Relaxed structures: amorphous Fe66B24Co10

A learned potential made each cell by melting and quenching, and DFT then relaxed it at 0 K.

A cell of the glass, with its volume free (24 B, 10 Co and 66 Fe atoms), relaxed in r2SCAN:
100
Lattice="10.0623 0 0 0 10.0623 0 0 0 10.0623" pbc="T T T"
Fe 6.027 4.015 0.001
B 7.111 2.18 0.126
Fe 8.932 5.245 0.186
B 1.655 7.445 0.315
Fe 4.824 1.734 0.391
Fe 5.255 6.708 0.495
Fe 9.126 1.36 0.651
Fe 0.456 3.357 0.747
Fe 7.993 7.616 0.718
Fe 0.109 9.117 0.717
B 2.439 2.365 0.998
B 7.017 5.65 1.037
Fe 3.085 0.062 1.115
Fe 3.837 4.115 1.186
Fe 5.992 8.984 1.16
B 8.266 9.566 1.53
Fe 7.953 3.602 1.646
Fe 3.083 6.452 1.627
Fe 0.42 6.426 1.655
Fe 7.052 1.054 1.861
Fe 1.121 1.245 2.21
B 9.674 4.635 2.226
B 6.388 7.09 2.191
Fe 1.76 8.413 2.281
Fe 5.784 2.904 2.393
Fe 1.785 4.151 2.607
Co 5.674 5.207 2.555
Fe 4.939 0.363 2.693
Fe 3.436 2.139 2.688
Fe 8.146 6.066 2.744
Co 4.551 7.987 2.844
Fe 9.388 8.239 2.946
Fe 7.112 8.807 3.201
Fe 8.975 0.585 3.311
B 7.816 2.373 3.321
B 1.701 6.354 3.391
Fe 9.782 3.061 3.65
B 0.806 9.892 3.689
Fe 2.902 9.671 3.842
Fe 3.772 5.649 3.925
B 2.842 7.547 3.895
Fe 10.03 5.552 4.157
Co 6.303 1.58 4.328
Fe 7.522 4.272 4.256
B 4.08 1.194 4.446
Fe 4.445 3.383 4.408
Fe 6.079 6.906 4.369
Fe 1.889 1.744 4.483
B 5.706 4.992 4.768
Fe 0.827 8.142 4.756
Fe 5.34 9.545 4.964
Fe 1.857 4.1 5.057
Co 8.414 7.166 5.062
Fe 7.755 9.423 5.349
Fe 8.424 2.016 5.459
Co 2.139 6.331 5.569
B 0.381 2.636 5.748
Fe 3.937 7.823 5.731
Fe 0.318 0.406 5.833
B 6.39 7.846 6.148
Fe 3.028 0.042 6.214
B 6.558 1.051 6.231
B 3.613 3.441 6.239
Fe 9.117 4.278 6.164
Fe 4.636 1.655 6.288
Fe 6.23 3.457 6.255
Fe 4.418 5.35 6.357
B 9.469 8.593 6.403
Fe 7.071 5.761 6.531
Fe 0.069 6.425 6.682
Fe 2.111 2.289 7.01
Fe 1.482 8.468 6.99
Fe 8.12 0.47 7.312
Fe 2.329 4.75 7.41
Fe 5.68 9.472 7.376
B 1.484 0.45 7.705
Fe 7.935 7.859 7.693
B 3.649 8.682 7.672
Fe 9.924 2.08 7.838
Co 5.251 7.132 7.797
B 5.793 4.882 7.968
B 8.674 5.665 8.012
Co 4.493 3.286 8.074
Fe 6.172 1.679 8.317
Fe 7.753 3.655 8.314
Fe 2.684 6.914 8.325
Fe 0.239 4.386 8.37
Fe 9.818 9.563 8.439
Fe 3.632 0.796 8.487
B 8.221 1.662 8.906
Fe 0.031 7.102 9.049
Co 7.011 6.041 9.062
Co 4.1 5.325 9.152
B 6.424 8.066 9.235
Fe 2.065 9.06 9.226
Co 2.56 3.215 9.289
Fe 4.422 8.788 9.557
Fe 7.387 9.886 9.577
Fe 1.305 1.236 9.677
Fe 1.728 5.329 9.99

A cell of the glass, with its volume free (24 B, 10 Co and 66 Fe atoms), relaxed in r2SCAN:
100
Lattice="10.0721 0 0 0 10.0721 0 0 0 10.0721" pbc="T T T"
Fe 2.925 0.481 0.059
Fe 8.776 4.467 0.08
Fe 7.551 0.54 0.553
Fe 0.108 0.779 0.558
Fe 6.99 6.414 0.561
B 10.026 2.88 0.7
Fe 2.014 2.481 0.837
Fe 4.446 2.876 0.897
B 9.158 6.412 0.881
Fe 8.73 8.585 1.048
Fe 5.132 0.57 1.317
Co 6.666 4.268 1.332
Fe 2.346 6.661 1.534
Fe 0.742 4.681 1.577
Co 8.386 2.474 1.797
Fe 4.623 5.768 1.763
Fe 3.393 8.88 1.769
B 6.235 2.367 1.971
Fe 6.069 8.336 2.002
B 8.928 0.46 2.182
B 8.044 7.097 2.337
Fe 2.97 4.073 2.466
Fe 8.588 5.082 2.492
Fe 0.159 7.054 2.53
B 5.205 3.935 2.586
Fe 0.725 9.652 2.746
Co 2.712 1.182 2.752
Fe 0.639 2.446 2.834
Fe 6.919 0.646 2.941
B 2.019 7.914 3.149
Fe 6.398 6.027 3.33
Fe 8.523 8.892 3.46
Fe 4.69 2.311 3.714
Co 6.951 3.381 3.727
B 8.993 3.358 3.669
Fe 4.168 7.495 3.665
Fe 4.675 10.013 3.804
Co 2.315 5.955 3.875
Fe 8.925 1.358 4.069
Fe 0.394 4.678 4.424
Fe 4.577 4.679 4.407
Fe 8.413 6.74 4.38
Co 2.418 3.256 4.512
B 8.327 4.735 4.526
Co 2.472 9.39 4.47
Fe 0.591 7.807 4.732
B 3.083 1.362 4.908
Fe 6.36 8.593 4.882
B 9.762 9.749 5.005
Fe 6.56 1.317 5.207
B 7.981 9.942 5.171
Fe 0.996 1.292 5.26
B 5.841 3.282 5.418
B 4.284 8.693 5.455
Co 6.811 5.003 5.785
B 1.058 6.142 5.78
Fe 4.969 6.624 5.817
Fe 8.764 3.205 5.892
B 5.166 0.009 6.081
Fe 2.777 5.045 6.059
Fe 2.709 7.58 6.147
B 7.065 7.053 6.154
Fe 8.741 8.359 6.228
Fe 4.537 2.027 6.288
Fe 8.94 5.917 6.548
Fe 3.142 0.127 6.699
Fe 8.959 0.954 6.741
Fe 0.899 9.339 6.716
Fe 2.271 2.622 6.809
Fe 0.578 4.425 6.952
Fe 6.931 9.838 7.035
Co 4.866 4.309 7.055
B 0.232 2.406 7.212
Fe 6.886 2.504 7.263
Fe 4.957 8.44 7.515
Fe 0.818 7.195 7.623
B 7.389 8.004 7.699
B 2.573 4.338 8.002
Fe 3.542 6.178 8.024
Fe 6.24 6.362 8.036
Co 7.702 4.536 8.134
Fe 1.214 0.934 8.412
B 5.246 2.811 8.356
B 7.445 0.882 8.572
Fe 2.818 8.698 8.605
Fe 9.036 9.417 8.632
Fe 5.264 0.727 8.734
Fe 3.375 2.536 8.812
Fe 8.951 2.239 8.921
Fe 8.715 6.946 8.946
Fe 0.967 3.43 9.053
Fe 5.288 4.707 9.441
Fe 0.708 5.774 9.517
Fe 6.607 8.721 9.49
B 2.395 6.943 9.562
Fe 6.677 2.552 9.81
Fe 4.543 7.154 9.924
B 4.554 9.178 9.89
Fe 2.92 4.853 10.049
Fe 0.829 8.389 10.063

A cell of the glass, with its volume free (24 B, 10 Co and 66 Fe atoms), relaxed in r2SCAN:
100
Lattice="10.0387 0 0 0 10.0387 0 0 0 10.0387" pbc="T T T"
Fe 9.711 7.369 0.002
Fe 7.453 9.818 0.032
Fe 3.234 0.298 0.071
Fe 9.358 1.164 0.142
Fe 1.359 2.56 0.539
Fe 3.836 2.787 0.506
Fe 3.395 7.686 0.529
Fe 5.407 8.985 0.507
B 1.184 0.4 0.645
Fe 0.047 4.954 0.737
Fe 6.099 3.601 0.886
B 2.313 4.325 1.179
Fe 7.609 7.4 1.237
Fe 4.162 5.367 1.344
B 6.393 5.665 1.495
Fe 5.365 1.234 1.597
B 9.54 2.932 1.559
Fe 9.274 9.287 1.67
Fe 7.807 1.685 1.855
Fe 1.803 6.185 1.946
Fe 1.658 8.82 1.891
Fe 8.132 4.493 2.026
Fe 2.755 1.217 2.123
Fe 6.83 9.407 2.416
Fe 5.502 7.299 2.483
Fe 0.365 1.221 2.579
Fe 9.687 6.767 2.641
B 3.386 7.308 2.588
Fe 4.002 3.251 2.779
Fe 4.08 9.326 2.803
Fe 1.078 3.849 2.88
B 7.54 6.266 3.049
B 8.948 2.795 3.268
Fe 5.832 5.008 3.398
B 0.164 8.948 3.49
B 6.252 0.859 3.626
Fe 6.634 2.813 3.583
Fe 3.338 5.432 3.71
B 2.205 2.093 3.876
Fe 8.146 8.184 3.882
B 1.19 5.685 3.987
Fe 8.484 0.655 4.108
Fe 1.913 7.731 4.056
Fe 1.863 0.076 4.171
Co 8.702 4.663 4.318
Fe 4.342 1.446 4.368
Fe 4.359 7.403 4.623
B 4.816 3.629 4.651
Fe 0.379 2.534 4.789
Fe 6.086 9.27 4.93
B 3.8 9.471 4.915
B 8.315 2.671 4.97
Co 6.792 6.508 4.989
Co 2.75 3.587 5.065
Fe 9.767 6.786 5.066
Fe 10.026 9.114 5.535
Fe 6.73 4.072 5.653
Co 2.307 6.189 5.776
Fe 6.789 1.512 5.91
Fe 0.545 4.699 5.97
Fe 4.631 5.302 5.974
Fe 2.272 1.285 6.121
B 8.051 9.783 6.129
B 8.421 5.555 6.153
Fe 9.616 1.163 6.444
Co 2.708 8.676 6.372
Fe 8.025 7.724 6.539
Fe 4.717 2.787 6.599
Co 4.491 0.368 6.653
Fe 5.406 7.682 6.75
B 0.948 2.776 6.891
Fe 8.746 3.523 6.875
Fe 0.717 7.486 7.238
B 1.105 9.641 7.19
Fe 2.792 4.238 7.316
Fe 6.873 5.612 7.511
B 1.359 5.638 7.605
Fe 6.543 9.571 7.605
B 2.745 0.087 7.854
B 4.991 6.062 7.855
Fe 3.208 6.81 7.907
Fe 7.941 1.304 8.128
Fe 9.187 9.216 8.135
Fe 6.601 3.266 8.238
Fe 9.314 5.754 8.157
B 9.678 2.313 8.262
Fe 3.107 2.153 8.361
Co 0.789 3.885 8.544
Fe 4.249 8.884 8.498
Co 1.081 1.038 8.575
Fe 4.632 4.383 8.868
Co 7.345 7.719 8.851
Co 5.363 1.299 9.001
Fe 1.536 8.712 9.178
B 2.598 3.988 9.485
Fe 1.841 5.967 9.552
Fe 8.594 3.322 9.733
Fe 7.567 5.421 9.795
Fe 5.413 6.635 9.784
B 7.067 1.887 9.967

A cell of the glass, with its volume free (24 B, 10 Co and 66 Fe atoms), relaxed in r2SCAN:
100
Lattice="10.058 0 0 0 10.058 0 0 0 10.058" pbc="T T T"
Fe 0.188 0.243 0.136
Fe 9.461 5.216 0.061
Fe 0.452 7.369 0.054
Fe 7.808 3.63 0.173
Fe 4.951 9.845 0.258
B 8.991 8.668 0.452
Fe 6.496 5.743 0.566
Fe 2.379 9.359 0.621
B 6.677 0.7 0.913
Fe 1.962 1.988 0.936
B 4.816 4.33 0.935
Fe 4.992 2.23 0.99
Fe 1.428 4.549 1.187
Fe 2.473 6.871 1.196
Fe 4.801 7.496 1.404
Fe 6.785 8.652 1.397
Fe 9.834 2.499 1.654
Fe 8.613 0.158 1.842
Fe 8.524 7.185 1.775
Fe 7.483 2.271 1.947
B 0.353 6.25 1.95
B 1.077 0.599 2.123
Fe 3.446 0.727 2.306
Fe 8.544 4.928 2.294
Fe 3.363 3.822 2.419
B 6.604 6.513 2.444
Fe 0.607 8.542 2.397
B 4.834 9.171 2.428
Fe 6.148 4.092 2.557
Fe 6.06 0.587 2.852
Fe 4.627 5.861 3.067
Co 2.071 6.197 3.302
Fe 1.664 2.342 3.423
Co 0.626 4.49 3.418
Fe 3.395 8.105 3.46
B 7.841 1.193 3.743
Fe 9.92 0.823 3.892
Fe 8.717 3.19 3.868
Fe 9.577 6.916 3.907
Fe 5.954 7.99 3.94
Fe 8.116 9.225 4.002
Co 2.006 9.935 4
Fe 4.322 2.189 4.077
B 4.452 9.873 4.083
Co 7.333 5.781 4.231
B 1.421 7.888 4.346
Co 6.566 2.623 4.352
B 9.318 5.04 4.939
Fe 2.784 4.138 4.958
Fe 5.292 4.471 5.128
B 7.747 7.553 5.093
Fe 6.164 0.472 5.305
Fe 0.416 3.248 5.438
Fe 1.04 6.061 5.441
Fe 3.704 6.458 5.364
Fe 9.981 8.828 5.603
Fe 8.514 1.452 5.763
Fe 7.786 4.149 5.945
Fe 3.502 0.868 6.027
Co 2.396 8.629 5.974
Fe 4.749 8.632 6.01
Co 1.072 0.989 6.053
B 4.038 2.897 6.135
Fe 6.203 6.572 6.394
Fe 8.83 6.564 6.466
Fe 7.536 8.933 6.706
Co 5.999 2.539 6.769
B 2.301 5.393 6.868
B 6.208 4.587 7.188
B 0.299 2.459 7.342
Fe 2.195 3.257 7.257
Fe 0.061 4.657 7.343
B 7.307 0.951 7.373
Fe 4.152 4.597 7.362
B 1.129 9.485 7.423
Fe 1.284 7.267 7.503
Fe 3.732 6.944 7.713
Fe 5.546 0.039 7.765
Fe 9.394 0.711 7.918
Fe 8.319 2.899 7.953
Fe 4.198 1.936 8.186
Fe 9.499 8.496 8.239
Fe 3.236 9.353 8.203
Fe 7.791 5.223 8.3
B 5.676 5.85 8.373
B 9.649 6.395 8.43
Fe 1.806 1.19 8.529
Co 5.686 7.923 8.735
Fe 1.823 5.343 8.922
Fe 5.682 3.871 9.111
Fe 6.605 1.751 9.225
Fe 7.86 7.276 9.331
B 2.325 7.507 9.269
Fe 7.612 9.748 9.331
Co 0.318 2.919 9.363
Fe 3.194 3.452 9.719
B 3.883 8.024 9.732
Fe 4.082 5.809 9.821
B 3.43 1.079 9.964
B 8.65 1.689 10.013
